Relaxed surfaces of Mg4ZrPd15 (P4/mmm)

Miller indices refer to the conventional cell with roughly a = 4.0 Å, c = 19.9 Å. A slab's termination, or an adsorbate's site, needn't be the most stable one. Unless it was free, the lattice is the bulk crystal's, which may come from another functional.

A (115) slab (20 Mg, 75 Pd and 5 Zr atoms), relaxed in r2SCAN:
100
Lattice="5.6047 0 0 2.8023 24.0792 0 0 0 24.1872" pbc="T T F"
Mg 5.605 12.672 7.541
Pd 4.199 15.147 7.503
Pd 7.01 15.147 7.503
Pd 5.605 17.549 7.473
Pd 1.411 0.725 7.589
Pd 4.194 0.725 7.589
Pd 2.802 3.109 7.591
Mg 5.605 3.105 7.597
Pd 1.393 5.504 7.588
Pd 4.212 5.504 7.588
Mg 2.802 7.897 7.601
Pd 5.605 7.873 7.583
Pd 1.402 10.283 7.583
Pd 4.203 10.283 7.583
Pd 2.802 12.679 7.593
Pd 4.184 19.964 7.561
Pd 7.025 19.964 7.561
Pd 2.802 22.391 7.58
Mg 5.605 22.406 7.593
Zr 2.802 17.581 7.656
Mg 2.802 1.483 9.816
Pd 5.605 1.492 9.846
Pd 1.398 3.877 9.844
Pd 4.206 3.877 9.844
Pd 2.802 6.26 9.846
Mg 5.605 6.274 9.821
Pd 1.406 8.654 9.843
Pd 4.199 8.654 9.843
Mg 2.802 11.038 9.801
Pd 5.605 11.08 9.831
Pd 4.206 13.496 9.808
Pd 7.003 13.496 9.808
Pd 2.802 15.916 9.792
Zr 5.605 15.912 9.75
Pd 4.207 18.342 9.808
Pd 7.002 18.342 9.808
Mg 2.802 20.79 9.809
Pd 5.605 20.757 9.823
Pd 4.208 23.17 9.834
Pd 7.002 23.17 9.834
Pd 1.401 2.255 12.094
Pd 4.204 2.255 12.094
Pd 5.605 4.648 12.097
Mg 2.802 4.655 12.101
Pd 1.401 7.046 12.103
Pd 4.204 7.046 12.103
Mg 5.605 9.425 12.067
Pd 2.802 9.462 12.1
Pd 1.397 11.873 12.104
Pd 4.208 11.873 12.104
Zr 2.802 14.295 12.094
Pd 5.605 14.295 12.094
Pd 4.208 16.717 12.083
Pd 7.002 16.717 12.083
Pd 2.802 19.128 12.087
Mg 5.605 19.165 12.12
Pd 4.204 21.544 12.084
Pd 7.006 21.544 12.084
Mg 2.802 23.935 12.087
Pd 5.605 23.942 12.09
Pd 1.404 0.634 14.343
Pd 4.201 0.634 14.343
Pd 2.802 3.019 14.341
Pd 4.199 19.936 14.344
Pd 7.01 19.936 14.344
Pd 2.802 22.33 14.341
Mg 5.605 3.028 14.372
Pd 1.397 5.421 14.353
Pd 4.208 5.421 14.353
Mg 2.802 7.8 14.378
Pd 5.605 7.833 14.364
Pd 1.397 10.248 14.379
Pd 4.207 10.248 14.379
Pd 2.802 12.674 14.396
Zr 5.605 12.678 14.437
Pd 4.206 15.095 14.379
Pd 7.003 15.095 14.379
Pd 5.605 17.51 14.356
Mg 2.802 17.552 14.386
Mg 5.605 22.316 14.366
Zr 2.802 11.009 16.531
Mg 2.802 1.406 16.59
Pd 5.605 1.402 16.596
Pd 1.391 3.786 16.598
Pd 4.213 3.786 16.598
Pd 2.802 6.199 16.607
Mg 5.605 6.184 16.594
Pd 1.42 8.626 16.626
Pd 4.184 8.626 16.626
Pd 2.802 15.911 16.595
Mg 5.605 15.918 16.646
Pd 4.203 18.307 16.604
Pd 7.006 18.307 16.604
Mg 2.802 20.693 16.586
Pd 5.605 20.717 16.604
Pd 4.212 23.086 16.6
Pd 6.997 23.086 16.6
Pd 5.605 11.041 16.714
Pd 4.199 13.443 16.684
Pd 7.01 13.443 16.684

A (001) slab (4 Mg, 15 Pd and 1 Zr atoms), relaxed in r2SCAN with the first 8 atoms held:
20
Lattice="3.9631 0 0 0 3.9631 0 0 0 32.6483" pbc="T T F"
Mg 0 0 13.331
Pd 1.982 1.982 13.308
Pd 1.982 0 15.259
Pd 0 1.982 15.259
Mg 0 0 17.193
Pd 1.982 1.982 17.213
Pd 1.982 0 19.184
Pd 0 1.982 19.184
Pd 1.982 0 7.553
Pd 0 1.982 7.553
Mg 0 0 9.419
Pd 1.982 1.982 9.464
Pd 1.982 0 11.385
Pd 0 1.982 11.385
Zr 0 0 21.176
Pd 1.982 1.982 21.175
Pd 1.982 0 23.162
Pd 0 1.982 23.162
Pd 1.982 1.982 25.081
Mg 0 0 25.16

A (113) slab (16 Mg, 60 Pd and 4 Zr atoms), relaxed in r2SCAN:
80
Lattice="5.6047 0 0 2.8023 21.3109 0 0 0 25.8635" pbc="T T F"
Mg 5.605 14.269 7.636
Pd 2.802 14.232 7.698
Pd 4.21 11.941 8.13
Pd 6.999 11.941 8.13
Pd 5.605 9.628 8.634
Pd 4.221 20.247 8.592
Pd 6.989 20.247 8.592
Mg 2.802 9.653 8.657
Pd 2.802 17.921 9.012
Pd 1.394 7.34 9.146
Pd 4.211 7.34 9.146
Zr 5.605 18.004 9.172
Pd 4.219 15.628 9.528
Pd 6.991 15.628 9.528
Pd 2.802 5.017 9.623
Mg 5.605 5.004 9.634
Pd 1.411 2.689 10.091
Pd 4.193 2.689 10.091
Mg 2.802 13.197 10.142
Pd 5.605 13.26 10.141
Mg 2.802 0.317 10.538
Pd 5.605 0.327 10.549
Pd 4.204 10.887 10.69
Pd 7.006 10.887 10.69
Pd 4.194 19.255 11.119
Pd 7.015 19.255 11.119
Pd 2.802 8.567 11.2
Mg 5.605 8.57 11.174
Zr 2.802 16.883 11.597
Pd 5.605 16.87 11.63
Pd 1.399 6.235 11.679
Pd 4.206 6.235 11.679
Mg 2.802 3.881 12.114
Pd 5.605 3.897 12.145
Pd 4.207 14.522 12.179
Pd 7.003 14.522 12.179
Pd 1.405 1.542 12.613
Pd 4.2 1.542 12.613
Mg 5.605 12.117 12.699
Pd 2.802 12.163 12.71
Pd 5.605 20.509 13.154
Mg 2.802 20.555 13.165
Pd 1.405 9.819 13.25
Pd 4.2 9.819 13.25
Mg 2.802 7.48 13.75
Pd 5.605 7.464 13.719
Pd 4.201 18.15 13.684
Pd 7.009 18.15 13.684
Pd 1.399 5.127 14.185
Pd 4.206 5.127 14.185
Pd 2.802 15.802 14.234
Zr 5.605 15.789 14.266
Pd 2.802 2.794 14.664
Mg 5.605 2.792 14.69
Pd 4.213 13.417 14.744
Pd 6.997 13.417 14.744
Pd 1.401 0.474 15.173
Pd 4.204 0.474 15.173
Mg 2.802 11.045 15.326
Pd 5.605 11.034 15.314
Pd 2.802 19.412 15.723
Mg 5.605 19.475 15.722
Pd 1.411 8.672 15.772
Pd 4.193 8.672 15.772
Pd 2.802 6.345 16.24
Mg 5.605 6.357 16.23
Pd 4.188 17.044 16.336
Pd 7.021 17.044 16.336
Pd 1.394 4.021 16.718
Pd 4.211 4.021 16.718
Zr 2.802 14.668 16.691
Pd 5.605 14.751 16.852
Mg 2.802 1.708 17.206
Pd 5.605 1.734 17.229
Pd 4.186 12.426 17.272
Pd 7.023 12.426 17.272
Pd 4.197 20.732 17.734
Pd 7.013 20.732 17.734
Mg 2.802 18.403 18.228
Pd 5.605 18.441 18.165

A (100) slab (12 Mg, 45 Pd and 3 Zr atoms), relaxed in r2SCAN with the first 20 atoms held:
60
Lattice="3.9631 0 0 0 19.5826 0 0 0 24.9078" pbc="T T F"
Zr 0 0 11.463
Pd 1.982 1.987 11.463
Mg 0 3.978 11.463
Pd 1.982 5.912 11.463
Mg 0 7.839 11.463
Pd 1.982 9.791 11.463
Mg 0 11.743 11.463
Pd 1.982 13.671 11.463
Mg 0 15.605 11.463
Pd 1.982 17.596 11.463
Pd 1.982 0 13.445
Pd 0 1.987 13.445
Pd 1.982 3.958 13.445
Pd 0 5.912 13.445
Pd 1.982 7.863 13.445
Pd 0 9.791 13.445
Pd 1.982 11.72 13.445
Pd 0 13.671 13.445
Pd 1.982 15.625 13.445
Pd 0 17.596 13.445
Pd 1.982 1.926 7.5
Mg 0 4.01 7.515
Pd 1.982 5.926 7.543
Mg 0 7.855 7.518
Pd 1.982 9.791 7.524
Mg 0 11.728 7.518
Pd 1.982 13.657 7.543
Mg 0 15.572 7.515
Pd 1.982 17.657 7.5
Zr 0 0 7.595
Pd 0 1.976 9.439
Pd 1.982 3.94 9.447
Pd 1.982 15.642 9.447
Pd 0 17.607 9.439
Pd 1.982 0 9.458
Pd 0 5.912 9.478
Pd 1.982 7.865 9.482
Pd 0 9.791 9.469
Pd 1.982 11.718 9.482
Pd 0 13.67 9.478
Pd 1.982 1.995 15.421
Mg 0 3.99 15.427
Pd 1.982 5.931 15.397
Mg 0 7.857 15.437
Pd 1.982 9.791 15.405
Mg 0 11.726 15.437
Pd 1.982 13.651 15.397
Mg 0 15.592 15.427
Pd 1.982 17.588 15.421
Zr 0 0 15.494
Pd 0 2.03 17.344
Pd 1.982 3.983 17.321
Pd 0 5.928 17.334
Pd 1.982 7.865 17.35
Pd 0 9.791 17.344
Pd 1.982 11.718 17.35
Pd 0 13.655 17.334
Pd 1.982 15.599 17.321
Pd 0 17.553 17.344
Pd 1.982 0 17.382
